Relaxed structures: LiCuAl2Se2S2

In LiCuAl2Se2S2, every Al atom was replaced by Sc, Ga or In. Each began in the structure of LiCuAl2Se2S2, and the atoms and the lattice relaxed within its symmetry.

LiCuAl2Se2S2 (C2), relaxed in HSE06 (VASP):
{"group": "C2", "cell": {"a": 7.822, "b": 10.648, "c": 5.523, "beta": 134.11}, "sites": [["Al", "2a", 0, 0.2539, 0], ["Al", "2b", 0, 0.4956, 0.5], ["Cu", "2a", 0, 0.7631, 0], ["Li", "2b", 0, 0.9853, 0.5], ["S", "4c", 0.2249, 0.3739, 0.9693], ["Se", "4c", 0.2482, 0.6272, 0.5047]]}

LiCuAl2Se2S2 (C2), relaxed in PBEsol (GPAW):
{"group": "C2", "cell": {"a": 7.743, "b": 10.674, "c": 5.477, "beta": 133.95}, "sites": [["Al", "2a", 0, 0.4961, 0], ["Al", "2b", 0, 0.2531, 0.5], ["Cu", "2b", 0, 0.7647, 0.5], ["Li", "2a", 0, 0.9832, 0], ["S", "4c", 0.2302, 0.3728, 0.4711], ["Se", "4c", 0.246, 0.6287, 0.9951]]}

LiCuAl2Se2S2 (C2), relaxed in r2SCAN (VASP):
{"group": "C2", "cell": {"a": 7.778, "b": 10.675, "c": 5.498, "beta": 134.12}, "sites": [["Al", "2a", 0, 0.4954, 0], ["Al", "2b", 0, 0.2535, 0.5], ["Cu", "2b", 0, 0.7645, 0.5], ["Li", "2a", 0, 0.985, 0], ["S", "4c", 0.2274, 0.373, 0.4701], ["Se", "4c", 0.2466, 0.6278, 0.0007]]}

LiCuAl2Se2S2 (C2), relaxed in r2SCAN-L (VASP):
{"group": "C2", "cell": {"a": 7.772, "b": 10.648, "c": 5.492, "beta": 134.12}, "sites": [["Al", "2a", 0, 0.4954, 0], ["Al", "2b", 0, 0.2539, 0.5], ["Cu", "2b", 0, 0.7644, 0.5], ["Li", "2a", 0, 0.9845, 0], ["S", "4c", 0.227, 0.3738, 0.4711], ["Se", "4c", 0.2483, 0.6271, 0.0022]]}

LiCuAl2Se2S2 (C2), relaxed in PBEsol+D3 (SIESTA):
{"group": "C2", "cell": {"a": 7.685, "b": 10.579, "c": 5.411, "beta": 133.76}, "sites": [["Al", "2a", 0, 0.2523, 0], ["Al", "2b", 0, 0.4965, 0.5], ["Cu", "2a", 0, 0.7668, 0], ["Li", "2b", 0, 0.9823, 0.5], ["S", "4c", 0.2329, 0.3739, 0.9767], ["Se", "4c", 0.2484, 0.6271, 0.4931]]}

LiCuGa2Se2S2 (C2), relaxed in PBEsol (GPAW) (doubtful: two programs disagree under PBEsol):
{"group": "C2", "cell": {"a": 7.759, "b": 10.787, "c": 5.479, "beta": 133.77}, "sites": [["Cu", "2b", 0, 0.765, 0.5], ["Ga", "2a", 0, 0.498, 0], ["Ga", "2b", 0, 0.2514, 0.5], ["Li", "2a", 0, 0.9822, 0], ["S", "4c", 0.2366, 0.3728, 0.4766], ["Se", "4c", 0.2457, 0.629, 0.9869]]}

LiCuGa2Se2S2 (C2), relaxed in r2SCAN-L (VASP):
{"group": "C2", "cell": {"a": 7.788, "b": 10.762, "c": 5.496, "beta": 134.0}, "sites": [["Cu", "2a", 0, 0.7651, 0], ["Ga", "2a", 0, 0.2524, 0], ["Ga", "2b", 0, 0.4966, 0.5], ["Li", "2b", 0, 0.9841, 0.5], ["S", "4c", 0.2338, 0.3735, 0.977], ["Se", "4c", 0.2475, 0.6274, 0.4934]]}

LiCuGa2Se2S2 (C2), relaxed in PBEsol+D3 (SIESTA):
{"group": "C2", "cell": {"a": 7.672, "b": 10.673, "c": 5.384, "beta": 133.41}, "sites": [["Cu", "2b", 0, 0.7673, 0.5], ["Ga", "2a", 0, 0.4976, 0], ["Ga", "2b", 0, 0.2511, 0.5], ["Li", "2a", 0, 0.981, 0], ["S", "4c", 0.2377, 0.3741, 0.4808], ["Se", "4c", 0.2482, 0.6274, 0.985]]}

LiCuIn2Se2S2 (C2), relaxed in PBEsol (GPAW):
{"group": "C2", "cell": {"a": 7.987, "b": 11.435, "c": 5.642, "beta": 134.03}, "sites": [["Cu", "2a", 0, 0.7651, 0], ["In", "2a", 0, 0.25, 0], ["In", "2b", 0, 0.498, 0.5], ["Li", "2b", 0, 0.9847, 0.5], ["S", "4c", 0.2404, 0.8717, 0.0008], ["Se", "4c", 0.243, 0.6294, 0.4608]]}

LiCuIn2Se2S2 (C2), relaxed in r2SCAN (VASP):
{"group": "C2", "cell": {"a": 8.051, "b": 11.49, "c": 5.694, "beta": 134.33}, "sites": [["Cu", "2b", 0, 0.7652, 0.5], ["In", "2a", 0, 0.4967, 0], ["In", "2b", 0, 0.2504, 0.5], ["Li", "2a", 0, 0.9872, 0], ["S", "4c", 0.2404, 0.8717, 0.4989], ["Se", "4c", 0.243, 0.6285, 0.9648]]}

LiCuIn2Se2S2 (C2), relaxed in r2SCAN-L (VASP):
{"group": "C2", "cell": {"a": 8.063, "b": 11.517, "c": 5.692, "beta": 134.28}, "sites": [["Cu", "2b", 0, 0.7666, 0.5], ["In", "2a", 0, 0.4967, 0], ["In", "2b", 0, 0.25, 0.5], ["Li", "2a", 0, 0.9867, 0], ["S", "4c", 0.2399, 0.8723, 0.4965], ["Se", "4c", 0.2441, 0.6278, 0.9639]]}

LiCuIn2Se2S2 (C2), relaxed in PBEsol+D3 (SIESTA):
{"group": "C2", "cell": {"a": 7.913, "b": 11.394, "c": 5.524, "beta": 133.42}, "sites": [["Cu", "2b", 0, 0.7672, 0.5], ["In", "2a", 0, 0.4987, 0], ["In", "2b", 0, 0.2487, 0.5], ["Li", "2a", 0, 0.9837, 0], ["S", "4c", 0.2367, 0.8729, 0.4936], ["Se", "4c", 0.2453, 0.628, 0.9541]]}
